Relaxed structures from a DFT study of Cl substituting for Al at the coincidence interface of Al-terminated θ-CuAl2(001) with O-terminated α-quartz SiO2(0001)

They can include metastable forms and reference structures, such as a clean host or a free molecule. Learned potentials proposed many of the starting structures, and made any amorphous part.

A periodic cell (Al60Cu30O60Si25), relaxed in r2SCAN with the first 33 atoms held:
175
Lattice="6.0007 6.0007 0 -12.0015 6.0007 0 0.1169 0.6609 22.6178" pbc="T T T"
Al 0.619 3.66 0.053
Al -5.55 5.508 0.087
Al 3.239 3.536 0.199
Al -7.924 4.222 0.271
Cu -5.971 8.107 0.367
Cu 0.267 1.267 0.821
Al 4.254 6.035 0.824
Al -0.19 6.169 0.822
Cu -5.81 2.96 0.87
Al -7.875 6.956 1.012
Cu -3.74 4.125 1.244
Al -4.161 9.247 1.242
Si 0.973 8.276 19.82
Si -8.948 5.575 20.029
Si -3.844 6.82 20.084
Si -0.735 3.488 20.204
Si -7.188 10.127 20.227
O -0.461 8.734 20.315
O -10.153 6.341 20.795
O -2.442 6.659 20.939
O -5.091 6.608 21.023
O 2.003 7.923 21.016
O -8.457 9.69 21.11
O -2.273 10.514 21.092
O 0.512 3.317 21.195
O -2.027 3.926 21.155
Al -1.923 8.589 21.187
O -5.868 10.186 21.176
Cu -9.641 8.009 22.038
Al -5.25 11.638 22.083
Al -3.192 2.905 22.272
Al -2.028 5.475 22.258
Cu 2.129 6.307 22.436
Cu -1.998 7.814 1.09
Cu -9.862 5.681 1.4
Cu -1.126 3.673 1.764
Cu -4.192 6.758 1.764
Cu 1.946 7.088 1.805
Cu -7.123 9.716 1.943
Al -2.218 5.694 2.88
Al 0.867 4.853 3.01
Al -5.167 4.816 3.127
Al -6.099 7.715 3.13
Al -0.183 7.762 3.113
Al -0.248 1.719 3.159
Al 2.78 2.908 3.193
Al -3.149 2.9 3.284
Al 3.843 5.695 3.342
Al -8.057 5.762 3.287
Al -2.967 8.587 3.337
Al -5.008 10.537 3.383
Cu -10.164 6.755 4.122
Cu -7.072 3.77 4.246
Cu -1.075 3.819 4.293
Cu 1.861 6.803 4.28
Cu -4.101 6.726 4.395
Cu -7.103 9.717 4.414
Al -2.038 1.753 5.52
Al 0.962 2.774 5.457
Al -5.039 2.867 5.47
Al -6.123 5.842 5.527
Al -0.128 5.824 5.509
Al -8.11 7.695 5.461
Al -3.168 10.682 5.512
Al -6.192 11.806 5.519
Al 2.811 4.69 5.62
Al -3.076 4.767 5.561
Al -2.06 7.682 5.623
Al -5.079 8.753 5.641
Cu -7.102 3.8 6.619
Cu -10.124 6.705 6.634
Cu -1.023 3.786 6.735
Cu 1.929 6.793 6.687
Cu -7.145 9.736 6.847
Cu -4.079 6.763 6.897
Al -7.995 5.937 7.743
Al -0.19 7.706 7.715
Al -0.1 1.671 7.819
Al -3.028 2.868 7.834
Al -5.007 4.669 7.82
Al -9.163 8.693 7.848
Al 1.003 4.759 7.935
Al -3.164 8.866 7.927
Al -5.166 10.723 7.886
Al 3.897 5.827 7.995
Al -2.028 5.763 8.063
Al -6.059 7.839 8.141
Cu -7.116 3.93 8.938
Cu -10.057 6.599 9.085
Cu 1.935 7.055 9.106
Cu -0.986 3.708 9.237
Cu -3.984 6.84 9.549
Cu -7.283 9.84 9.461
Al -5.737 5.377 10.327
Al 0.096 5.908 10.257
Al 0.392 8.597 10.255
Al -2.171 8.299 10.394
Al 0.514 2.169 10.451
Al -8.986 8.419 10.534
Al -5.478 11.195 10.538
Al -2.515 2.285 10.579
Al -8.406 5.492 10.572
Al -2.401 5.193 10.734
Al 2.951 5.406 10.674
Al -5.713 8.279 10.846
O -5.443 3.942 11.586
O -2.505 9.898 11.627
O 0.205 0.623 11.678
O 1.391 5.483 11.654
O -5.012 9.802 11.709
O -2.948 3.704 11.765
O 3.686 6.849 11.807
O -8.563 7.028 11.758
O -1.034 5.499 11.92
O -6.152 7.618 12.446
Si -4.26 4.022 12.702
Si -3.705 9.607 12.69
Si 4.998 6.647 12.781
Si 0.294 5.399 12.854
Si -7.626 7.497 13.029
O -4.203 5.53 13.262
O -3.483 8.12 13.297
O -7.047 11.248 13.56
O 0.594 4.05 13.684
O -8.188 8.904 13.653
O -0.836 1.855 13.82
O 0.264 6.679 13.831
O -3.78 10.721 13.84
O -4.395 2.939 13.86
O -7.765 6.402 14.194
Si -3.807 6.801 14.194
Si -7.524 10.071 14.566
Si -0.171 3.045 14.696
Si 0.972 7.771 14.78
Si -8.818 5.438 14.929
O -2.482 6.334 15
O -4.965 7.145 15.262
O -1.351 3.909 15.354
O -6.267 9.447 15.38
O 3.427 4.699 15.608
O 2.16 7.032 15.558
O -1.926 10.31 15.623
O 0.84 2.443 15.795
O -0.083 8.436 15.793
O -9.787 6.205 15.948
Si -2.021 5.197 16.062
Si -5.655 8.22 16.252
Si 2.743 5.859 16.506
Si -0.918 9.545 16.609
O -3.323 4.564 16.77
Si -10.472 7.385 16.818
O -0.958 5.92 17.032
O -6.818 7.448 17.07
O -5.902 4.591 17.309
O 1.544 5.126 17.316
O -4.532 8.825 17.251
O 3.816 6.622 17.427
O -9.302 8.087 17.7
O -1.906 8.841 17.686
O -11.604 6.756 17.78
Si -4.412 4.656 17.951
Si 0.238 5.693 18.108
Si -7.812 7.819 18.306
Si -3.366 9.213 18.275
Si 4.967 6.798 18.546
O -4.06 6.068 18.678
O -3.471 10.75 18.722
O 0.751 7.046 18.786
O -4.263 3.453 18.989
O -7.125 9.126 18.951
O -0.381 4.681 19.18
O -1.152 2.2 19.332
O -7.89 6.65 19.425
O 4.744 5.63 19.616
O -3.476 8.403 19.713

A periodic cell (Al59ClCu30O60Si25), relaxed in r2SCAN with the first 33 atoms held:
175
Lattice="6.0007 6.0007 0 -12.0015 6.0007 0 0.1169 0.6609 22.6178" pbc="T T T"
Al 0.619 3.66 0.053
Al -5.55 5.508 0.087
Al 3.239 3.536 0.199
Al -7.924 4.222 0.271
Cu -5.971 8.107 0.367
Cu 0.267 1.267 0.821
Al 4.254 6.035 0.824
Al -0.19 6.169 0.822
Cu -5.81 2.96 0.87
Al -7.875 6.956 1.012
Cu -3.74 4.125 1.244
Al -4.161 9.247 1.242
Si 0.973 8.276 19.82
Si -8.948 5.575 20.029
Si -3.844 6.82 20.084
Si -0.735 3.488 20.204
Si -7.188 10.127 20.227
O -0.461 8.734 20.315
O -10.153 6.341 20.795
O -2.442 6.659 20.939
O -5.091 6.608 21.023
O 2.003 7.923 21.016
O -8.457 9.69 21.11
O -2.273 10.514 21.092
O 0.512 3.317 21.195
O -2.027 3.926 21.155
Al -1.923 8.589 21.187
O -5.868 10.186 21.176
Cu -9.641 8.009 22.038
Al -5.25 11.638 22.083
Al -3.192 2.905 22.272
Al -2.028 5.475 22.258
Cu 2.129 6.307 22.436
Cu -2.007 7.809 1.1
Cu -9.87 5.681 1.409
Cu -1.151 3.637 1.739
Cu -4.221 6.755 1.776
Cu 1.927 7.046 1.809
Cu -7.144 9.709 1.951
Al -2.255 5.684 2.868
Al 0.852 4.807 2.992
Al -0.321 1.657 3.137
Al -5.202 4.777 3.126
Al -6.144 7.71 3.127
Al -0.221 7.745 3.112
Al 2.769 2.869 3.201
Al -3.204 2.85 3.257
Al 3.784 5.649 3.337
Al -8.082 5.75 3.296
Al -3.012 8.568 3.353
Al -5.043 10.513 3.381
Cu -10.207 6.732 4.116
Cu -1.135 3.78 4.223
Cu -7.111 3.736 4.276
Cu 1.814 6.764 4.283
Cu -4.187 6.707 4.381
Cu -7.145 9.695 4.429
Al 0.901 2.765 5.404
Al -0.195 5.801 5.429
Al -2.095 1.702 5.498
Al -5.092 2.807 5.493
Al -3.175 4.719 5.471
Al -6.224 5.791 5.534
Al -8.155 7.686 5.516
Al -3.209 10.658 5.498
Al -6.232 11.783 5.522
Al 2.769 4.647 5.636
Al -2.127 7.621 5.634
Al -5.121 8.757 5.632
Cu -1.128 3.758 6.603
Cu -10.18 6.721 6.601
Cu 1.892 6.748 6.721
Cu -1.175 9.716 6.662
Cu -4.211 6.733 6.833
Cu -7.181 9.713 6.878
Al -0.218 7.559 7.729
Al -3.154 2.82 7.803
Al -5.112 4.655 7.827
Al 0.838 4.796 7.848
Al -8.103 5.757 7.773
Al -0.121 1.763 7.865
Al -2.219 5.719 7.947
Al -9.29 8.794 7.918
Al -5.114 10.689 7.859
Al 3.935 5.818 7.956
Al -3.167 8.708 8.033
Al -6.165 7.764 8.09
Cu -1.183 3.756 8.977
Cu -10.134 6.643 8.973
Cu -1.044 9.554 8.986
Cu 2.024 6.873 9.211
Cu -4.177 6.78 9.373
Cu -7.117 9.863 9.424
Al -8.096 7.458 10.012
Al -5.604 5.126 10.348
Al 0.554 8.366 10.318
Al 0.723 4.08 10.383
Al -2.122 7.841 10.5
Al -2.337 2.431 10.566
Al -5.253 11.158 10.568
Al 3.414 5.541 10.767
Al -5.497 8.347 10.776
Al -1.685 5.262 10.857
Al 1.504 1.821 11.011
Cl -7.566 5.487 11.257
O -4.554 9.752 11.532
O -5.147 3.764 11.552
O 4.23 7.071 11.695
O -8.848 7.874 11.714
O -2.633 3.911 11.823
O -0.116 5.01 11.785
O -11.316 6.446 11.945
O -2.159 8.819 11.975
O 2.393 5.333 12.184
O -6.335 7.932 12.269
Si -4.014 4.077 12.699
Si -3.434 9.397 12.719
Si -0.625 0.818 12.858
Si 0.989 5.434 12.922
Si -7.774 7.992 12.946
O -4.277 5.579 13.227
O 0.527 6.885 13.507
O -0.372 2.201 13.612
O -3.414 10.731 13.622
O -3.904 8.191 13.677
O -8.114 9.391 13.665
O -4.071 3.032 13.908
O 5.164 5.626 13.904
O 1.001 4.374 14.145
O -7.993 6.868 14.084
Si -3.942 6.738 14.329
Si 1.078 7.876 14.671
Si -7.359 10.32 14.725
Si 0.062 3.236 14.779
Si -8.733 5.624 14.779
O -2.542 6.284 15.007
O -1.276 3.943 15.313
O -6.177 9.435 15.402
O -7.653 4.687 15.503
O -5.081 6.909 15.461
O 2.086 7.017 15.575
O -0.093 8.558 15.552
O -9.845 6.157 15.836
O 0.853 2.453 15.928
O 3.627 4.824 15.856
Si -1.986 5.183 16.061
Si -5.691 8.162 16.295
Si -0.865 9.669 16.454
Si 2.725 5.937 16.592
O -3.224 4.495 16.826
Si -10.5 7.274 16.821
O -0.933 5.955 17.008
O -6.914 7.461 17.08
O -5.816 4.539 17.311
O -4.568 8.757 17.302
O 1.549 5.123 17.36
O -1.949 8.959 17.444
O 3.676 6.809 17.549
O -11.687 6.612 17.702
O -9.377 7.931 17.791
Si -4.348 4.626 17.968
Si 0.228 5.699 18.114
Si -3.347 9.222 18.219
Si -7.856 7.796 18.348
Si 4.939 6.794 18.548
O -4.036 6.049 18.688
O -3.46 10.75 18.716
O 0.734 7.056 18.786
O -4.222 3.446 19.032
O -7.169 9.12 18.958
O -0.418 4.697 19.183
O -1.062 2.182 19.35
O -7.856 6.639 19.484
O 4.712 5.621 19.613
O -3.395 8.386 19.659

A periodic cell (Al59ClCu30O60Si25), relaxed in r2SCAN with the first 33 atoms held:
175
Lattice="6.0007 6.0007 0 -12.0015 6.0007 0 0.1169 0.6609 22.6178" pbc="T T T"
Al 0.619 3.66 0.053
Al -5.55 5.508 0.087
Al 3.239 3.536 0.199
Al -7.924 4.222 0.271
Cu -5.971 8.107 0.367
Cu 0.267 1.267 0.821
Al 4.254 6.035 0.824
Al -0.19 6.169 0.822
Cu -5.81 2.96 0.87
Al -7.875 6.956 1.012
Cu -3.74 4.125 1.244
Al -4.161 9.247 1.242
Si 0.973 8.276 19.82
Si -8.948 5.575 20.029
Si -3.844 6.82 20.084
Si -0.735 3.488 20.204
Si -7.188 10.127 20.227
O -0.461 8.734 20.315
O -10.153 6.341 20.795
O -2.442 6.659 20.939
O -5.091 6.608 21.023
O 2.003 7.923 21.016
O -8.457 9.69 21.11
O -2.273 10.514 21.092
O 0.512 3.317 21.195
O -2.027 3.926 21.155
Al -1.923 8.589 21.187
O -5.868 10.186 21.176
Cu -9.641 8.009 22.038
Al -5.25 11.638 22.083
Al -3.192 2.905 22.272
Al -2.028 5.475 22.258
Cu 2.129 6.307 22.436
Cu -2.003 7.805 1.083
Cu -9.874 5.683 1.41
Cu -1.155 3.631 1.74
Cu -4.207 6.762 1.748
Cu 1.925 7.032 1.817
Cu -7.157 9.712 1.953
Al -2.251 5.678 2.863
Al 0.838 4.801 3
Al -0.311 1.659 3.14
Al -5.193 4.781 3.089
Al -6.148 7.704 3.091
Al -0.223 7.713 3.117
Al 2.735 2.867 3.183
Al -3.213 2.85 3.258
Al 3.766 5.663 3.339
Al -8.083 5.752 3.276
Al -3.004 8.575 3.33
Al -5.059 10.514 3.371
Cu -10.21 6.721 4.11
Cu -7.094 3.739 4.209
Cu -1.136 3.769 4.225
Cu -4.165 6.709 4.325
Cu 1.798 6.76 4.296
Cu -7.172 9.707 4.412
Al 0.888 2.736 5.432
Al -2.122 1.706 5.498
Al -5.079 2.813 5.476
Al -3.155 4.743 5.472
Al -0.167 5.747 5.48
Al -6.19 5.815 5.453
Al -8.184 7.697 5.479
Al -3.221 10.655 5.472
Al -6.255 11.81 5.505
Al 2.704 4.657 5.629
Al -2.067 7.588 5.57
Al -5.156 8.755 5.573
Cu -1.128 3.741 6.611
Cu -10.172 6.696 6.631
Cu -1.143 9.732 6.55
Cu 1.845 6.746 6.742
Cu -4.162 6.777 6.757
Cu -7.259 9.728 6.839
Al -7.985 5.862 7.626
Al -3.22 2.844 7.759
Al -5.101 4.767 7.803
Al -0.214 7.636 7.796
Al -3.224 8.868 7.78
Al -0.142 1.644 7.866
Al -5.255 10.7 7.859
Al -2.24 5.71 8.041
Al 3.815 5.797 8.007
Al -6.149 7.828 8.019
Al -9.352 8.764 7.963
Al 0.728 4.876 8.087
Cu -1.07 9.672 8.848
Cu -1.252 3.6 8.935
Cu -10.091 6.491 9.052
Cu 1.944 6.997 9.221
Cu -4.196 6.914 9.271
Cu -7.281 9.815 9.382
Al -8.044 7.465 10.029
Al -8.583 4.915 10.111
Al -5.971 5.434 10.264
Al -2.413 8.188 10.28
Al 0.479 8.593 10.315
Al -5.581 11.136 10.575
Al -2.446 2.463 10.663
Al 0.167 3.924 10.705
Al 3.236 5.577 10.803
Al -5.638 8.185 10.844
Al 1.502 1.819 11.048
O -5.358 4.077 11.436
O -2.652 9.741 11.508
O 4.154 7.011 11.674
Cl -0.936 7.4 11.697
O -5.102 9.745 11.719
O -8.844 7.675 11.765
O -2.889 3.562 11.933
O -11.406 6.448 11.896
O -0.201 4.766 12.156
O 2.374 5.234 12.271
O -6.332 7.593 12.373
Si -4.205 4.079 12.642
Si -3.776 9.582 12.682
Si -0.715 0.773 12.842
Si -7.782 7.763 13.015
Si 1.01 5.181 13.109
O -4.235 5.583 13.223
O -3.584 8.119 13.303
O -0.496 2.057 13.748
O 5.111 5.468 13.738
O -4.603 3.069 13.831
O -8.07 9.159 13.753
O -3.773 10.709 13.804
O 0.588 6.556 13.883
O -8.042 6.609 14.1
Si -3.864 6.797 14.206
O 1.177 4.039 14.263
Si -7.414 10.276 14.691
Si 1.007 7.827 14.77
Si 0.008 3.124 14.863
Si -8.869 5.5 14.895
O -2.538 6.377 15.027
O -1.259 4.024 15.272
O -5.042 7.167 15.251
O -7.833 4.462 15.54
O -6.2 9.565 15.502
O 3.534 4.9 15.713
O 2.235 7.289 15.672
O -0.171 8.394 15.73
Si -1.999 5.23 16.039
O -9.87 6.147 15.975
O 0.619 2.333 16.121
Si -5.67 8.244 16.278
Si -0.904 9.586 16.524
Si 2.747 6.027 16.55
O -3.257 4.531 16.776
Si -10.529 7.257 16.955
O -0.991 5.964 17.06
O -6.856 7.468 17.064
O -5.84 4.571 17.246
O 1.529 5.218 17.263
O -4.529 8.762 17.302
O 3.786 6.73 17.544
O -1.911 8.924 17.614
O -9.338 7.992 17.782
Si -4.372 4.637 17.93
O -11.589 6.55 17.947
Si 0.223 5.709 18.098
Si -7.819 7.803 18.33
Si -3.35 9.219 18.27
Si 4.96 6.773 18.626
O -4.05 6.048 18.687
O -3.475 10.752 18.731
O 0.738 7.034 18.822
O -4.257 3.445 18.989
O -7.138 9.13 18.952
O -0.365 4.66 19.162
O -1.112 2.181 19.381
O -7.856 6.637 19.459
O 4.652 5.64 19.708
O -3.435 8.399 19.71

A periodic cell (Al60Cu30O60Si25), relaxed in r2SCAN with the first 33 atoms held:
175
Lattice="6.0007 6.0007 0 -12.0015 6.0007 0 0.1169 0.6609 22.6178" pbc="T T T"
Al 0.619 3.66 0.053
Al -5.55 5.508 0.087
Al 3.239 3.536 0.199
Al -7.924 4.222 0.271
Cu -5.971 8.107 0.367
Cu 0.267 1.267 0.821
Al 4.254 6.035 0.824
Al -0.19 6.169 0.822
Cu -5.81 2.96 0.87
Al -7.875 6.956 1.012
Cu -3.74 4.125 1.244
Al -4.161 9.247 1.242
Si 0.973 8.276 19.82
Si -8.948 5.575 20.029
Si -3.844 6.82 20.084
Si -0.735 3.488 20.204
Si -7.188 10.127 20.227
O -0.461 8.734 20.315
O -10.153 6.341 20.795
O -2.442 6.659 20.939
O -5.091 6.608 21.023
O 2.003 7.923 21.016
O -8.457 9.69 21.11
O -2.273 10.514 21.092
O 0.512 3.317 21.195
O -2.027 3.926 21.155
Al -1.923 8.589 21.187
O -5.868 10.186 21.176
Cu -9.641 8.009 22.038
Al -5.25 11.638 22.083
Al -3.192 2.905 22.272
Al -2.028 5.475 22.258
Cu 2.129 6.307 22.436
Cu -2.002 7.81 1.087
Cu -9.868 5.68 1.399
Cu -1.142 3.631 1.754
Cu -4.201 6.763 1.754
Cu 1.933 7.043 1.814
Cu -7.155 9.719 1.96
Al -2.234 5.682 2.862
Al 0.847 4.811 2.998
Al -5.17 4.793 3.094
Al -6.132 7.716 3.105
Al -0.206 7.722 3.118
Al -0.258 1.685 3.159
Al 2.752 2.874 3.217
Al -3.185 2.851 3.265
Al -8.084 5.78 3.292
Al -2.989 8.599 3.326
Al 3.809 5.677 3.352
Al -5.042 10.539 3.383
Cu -7.075 3.761 4.196
Cu -10.188 6.738 4.17
Cu -1.112 3.775 4.255
Cu -4.134 6.723 4.334
Cu 1.83 6.761 4.296
Cu -7.145 9.711 4.432
Al -2.091 1.716 5.526
Al 0.908 2.743 5.498
Al -5.047 2.822 5.465
Al -3.137 4.743 5.475
Al -6.156 5.825 5.46
Al -0.14 5.762 5.484
Al -8.157 7.706 5.525
Al -3.201 10.668 5.498
Al -6.22 11.812 5.546
Al 2.754 4.655 5.643
Al -2.053 7.623 5.559
Al -5.122 8.76 5.596
Cu -1.114 9.755 6.532
Cu -1.11 3.761 6.646
Cu -10.147 6.703 6.695
Cu 1.885 6.742 6.745
Cu -4.129 6.777 6.777
Cu -7.22 9.735 6.873
Al -7.936 5.856 7.658
Al -0.185 7.659 7.712
Al -5.02 4.736 7.804
Al -3.167 2.795 7.862
Al -3.146 8.835 7.855
Al -5.181 10.663 7.867
Al -0.093 1.703 7.975
Al 0.88 4.755 8.006
Al -2.176 5.774 7.954
Al 3.884 5.827 8.009
Al -6.094 7.832 8.043
Al -9.272 8.723 8.063
Cu -0.992 9.707 8.817
Cu -1.221 3.758 8.989
Cu -10.029 6.425 9.11
Cu -4.126 6.899 9.305
Cu 1.906 6.887 9.259
Cu -7.213 9.783 9.428
Al -8.523 4.808 10.133
Al -7.943 7.384 10.062
Al -0.501 6.111 10.184
Al 0.557 8.626 10.224
Al -5.907 5.417 10.279
Al -2.168 8.079 10.306
Al 0.403 3.664 10.592
Al -5.503 11.064 10.604
Al -2.372 2.466 10.65
Al 3.369 5.537 10.762
Al -5.551 8.134 10.89
Al -10.38 7.627 11.139
O -5.308 4.002 11.468
O -2.437 9.6 11.547
O 4.233 7.002 11.64
O -0.064 5.086 11.686
O -4.917 9.687 11.704
O -8.739 7.564 11.824
O -2.809 3.55 11.954
O -11.358 6.341 11.985
O 2.445 5.28 12.227
O -6.235 7.649 12.467
Si -4.132 4.086 12.644
Si -3.606 9.535 12.686
Si -0.686 0.765 12.853
Si 1.011 5.411 12.896
O -4.185 5.626 13.133
Si -7.699 7.782 13.07
O -3.444 8.117 13.402
O 0.531 6.838 13.521
O -0.453 2.12 13.654
O -8.081 9.214 13.704
O -3.617 10.749 13.72
O 5.07 5.55 13.856
O -4.461 3.195 13.953
O 0.937 4.299 14.065
O -7.949 6.69 14.223
Si -3.803 6.76 14.208
Si 1.013 7.867 14.685
Si -7.407 10.264 14.711
Si 0.04 3.179 14.777
Si -8.792 5.508 14.892
O -2.486 6.247 14.991
O -4.967 7.111 15.276
O -1.254 3.887 15.403
O -6.172 9.499 15.437
O -7.776 4.44 15.513
O 2.154 7.074 15.507
O -0.149 8.367 15.7
O 3.55 4.784 15.805
O 0.912 2.408 15.881
O -9.842 6.081 15.968
Si -1.988 5.155 16.075
Si -5.634 8.207 16.263
Si 2.721 5.957 16.536
Si -0.882 9.556 16.514
O -3.256 4.498 16.812
Si -10.472 7.284 16.858
O -0.986 5.947 17.056
O -6.817 7.446 17.068
O -5.832 4.538 17.252
O 1.518 5.173 17.292
O -4.518 8.773 17.285
O 3.709 6.779 17.503
O -1.908 8.911 17.596
O -11.659 6.682 17.772
O -9.306 7.962 17.759
Si -4.376 4.634 17.952
Si 0.219 5.708 18.108
Si -7.792 7.784 18.327
Si -3.343 9.22 18.262
Si 4.928 6.803 18.555
O -4.06 6.056 18.681
O -3.48 10.752 18.728
O 0.739 7.05 18.796
O -4.251 3.457 19.02
O -7.126 9.103 18.968
O -0.378 4.677 19.179
O -1.123 2.185 19.368
O -7.844 6.618 19.456
O 4.699 5.615 19.603
O -3.43 8.397 19.7

A periodic cell (Al59ClCu30O60Si25), relaxed in r2SCAN with the first 33 atoms held:
175
Lattice="6.0007 6.0007 0 -12.0015 6.0007 0 0.1169 0.6609 22.6178" pbc="T T T"
Al 0.619 3.66 0.053
Al -5.55 5.508 0.087
Al 3.239 3.536 0.199
Al -7.924 4.222 0.271
Cu -5.971 8.107 0.367
Cu 0.267 1.267 0.821
Al 4.254 6.035 0.824
Al -0.19 6.169 0.822
Cu -5.81 2.96 0.87
Al -7.875 6.956 1.012
Cu -3.74 4.125 1.244
Al -4.161 9.247 1.242
Si 0.973 8.276 19.82
Si -8.948 5.575 20.029
Si -3.844 6.82 20.084
Si -0.735 3.488 20.204
Si -7.188 10.127 20.227
O -0.461 8.734 20.315
O -10.153 6.341 20.795
O -2.442 6.659 20.939
O -5.091 6.608 21.023
O 2.003 7.923 21.016
O -8.457 9.69 21.11
O -2.273 10.514 21.092
O 0.512 3.317 21.195
O -2.027 3.926 21.155
Al -1.923 8.589 21.187
O -5.868 10.186 21.176
Cu -9.641 8.009 22.038
Al -5.25 11.638 22.083
Al -3.192 2.905 22.272
Al -2.028 5.475 22.258
Cu 2.129 6.307 22.436
Cu -2.006 7.804 1.09
Cu -9.873 5.682 1.413
Cu -1.142 3.571 1.736
Cu -4.2 6.744 1.763
Cu 1.933 7.032 1.802
Cu -7.148 9.683 1.961
Al -2.229 5.645 2.85
Al 0.87 4.754 2.965
Al -5.195 4.75 3.095
Al -6.125 7.685 3.115
Al -0.212 7.694 3.109
Al -0.248 1.612 3.16
Al -3.193 2.828 3.247
Al -9.224 8.817 3.228
Al 3.816 5.611 3.345
Al -8.075 5.732 3.298
Al -3.016 8.552 3.341
Al -5.026 10.486 3.402
Cu -7.092 3.7 4.229
Cu -1.095 3.717 4.209
Cu -10.168 6.679 4.186
Cu -4.155 6.668 4.347
Cu 1.837 6.716 4.263
Cu -7.122 9.654 4.443
Al -5.049 2.774 5.438
Al -3.117 4.684 5.433
Al -0.159 5.724 5.418
Al -2.053 1.641 5.458
Al 0.953 2.685 5.47
Al -6.183 5.757 5.477
Al -8.133 7.648 5.536
Al -3.173 10.599 5.525
Al 2.794 4.591 5.622
Al -2.071 7.57 5.572
Al -5.121 8.694 5.645
Al -6.177 11.741 5.564
Cu -1.073 3.685 6.587
Cu -1.115 9.668 6.594
Cu -10.094 6.635 6.711
Cu 1.915 6.683 6.691
Cu -4.153 6.682 6.776
Cu -7.185 9.661 6.889
Al -5.018 4.598 7.734
Al -7.869 5.8 7.743
Al -0.141 7.57 7.71
Al -3.083 2.731 7.757
Al 0.936 4.676 7.832
Al -5.112 10.607 7.85
Al -2.109 5.675 7.857
Al 3.979 5.886 7.9
Al -3.119 8.65 7.931
Al 0.046 1.71 7.987
Al -9.084 8.555 8.203
Al -6.048 7.842 8.325
Cu -0.968 9.574 8.903
Cu -1.153 3.692 8.956
Cu -9.91 6.36 9.11
Cu 1.975 6.871 9.153
Cu -4.052 6.604 9.293
Cu -7.247 10.002 9.335
Al -8.513 4.744 10.211
Al -5.619 5.07 10.286
Al 0.715 3.965 10.389
Al -2.182 7.879 10.372
Al 0.44 8.222 10.369
Al -2.403 2.406 10.52
Al -5.458 11.175 10.512
Al 3.254 5.53 10.729
Al -1.748 5.247 10.773
Al -10.354 7.714 11.046
Al -6.336 8.635 11.033
O -5.179 3.664 11.51
O -2.627 9.356 11.469
O -0.187 4.99 11.719
Cl -7.166 5.771 11.745
O 4.008 7.054 11.7
O -5.042 9.778 11.675
O -2.675 3.895 11.761
O -11.572 6.455 11.781
O 2.307 5.177 12.168
O -9.447 7.761 12.484
Si -4.052 4.018 12.649
O -6.843 8.331 12.642
Si -3.756 9.469 12.644
Si 5.202 6.75 12.807
Si 0.901 5.359 12.896
O -4.316 5.511 13.202
Si -8.21 8.031 13.413
O -3.696 8.044 13.37
O 0.516 6.831 13.493
O -3.578 10.706 13.645
O -0.544 2.071 13.66
O 4.991 5.451 13.736
O -4.09 2.983 13.866
O 0.827 4.303 14.104
Si -3.882 6.695 14.233
O -8.01 6.755 14.405
O -8.505 9.317 14.351
Si 1.089 7.823 14.65
Si -0.02 3.121 14.774
Si -8.858 5.487 14.882
O -2.498 6.205 14.921
Si -7.396 10.341 14.871
O -1.325 3.816 15.408
O -4.988 7.026 15.352
O -6.108 9.483 15.385
O -7.828 4.43 15.511
O 2.137 6.985 15.525
O -0.063 8.489 15.573
O 0.865 2.362 15.87
O -9.985 5.972 15.941
Si -1.987 5.138 16.045
O 3.935 5.091 16.118
Si -5.637 8.2 16.268
Si -0.876 9.574 16.474
Si 2.767 6.042 16.673
O -3.271 4.543 16.806
Si -10.535 7.216 16.834
O -0.92 5.924 16.97
O -6.829 7.472 17.078
O -5.847 4.553 17.245
O 1.586 5.153 17.349
O -4.501 8.762 17.278
O -1.88 8.874 17.551
O -11.752 6.663 17.743
O 3.547 7.011 17.692
O -9.343 7.869 17.729
Si -4.392 4.643 17.948
Si 0.235 5.687 18.093
Si -3.312 9.206 18.239
Si -7.825 7.778 18.321
Si 4.878 6.822 18.586
O -4.071 6.056 18.687
O -3.442 10.739 18.716
O 0.703 7.04 18.802
O -4.262 3.452 19.001
O -7.17 9.102 18.965
O -0.411 4.65 19.133
O -1.075 2.144 19.464
O -7.849 6.626 19.466
O 4.659 5.595 19.585
O -3.409 8.39 19.684
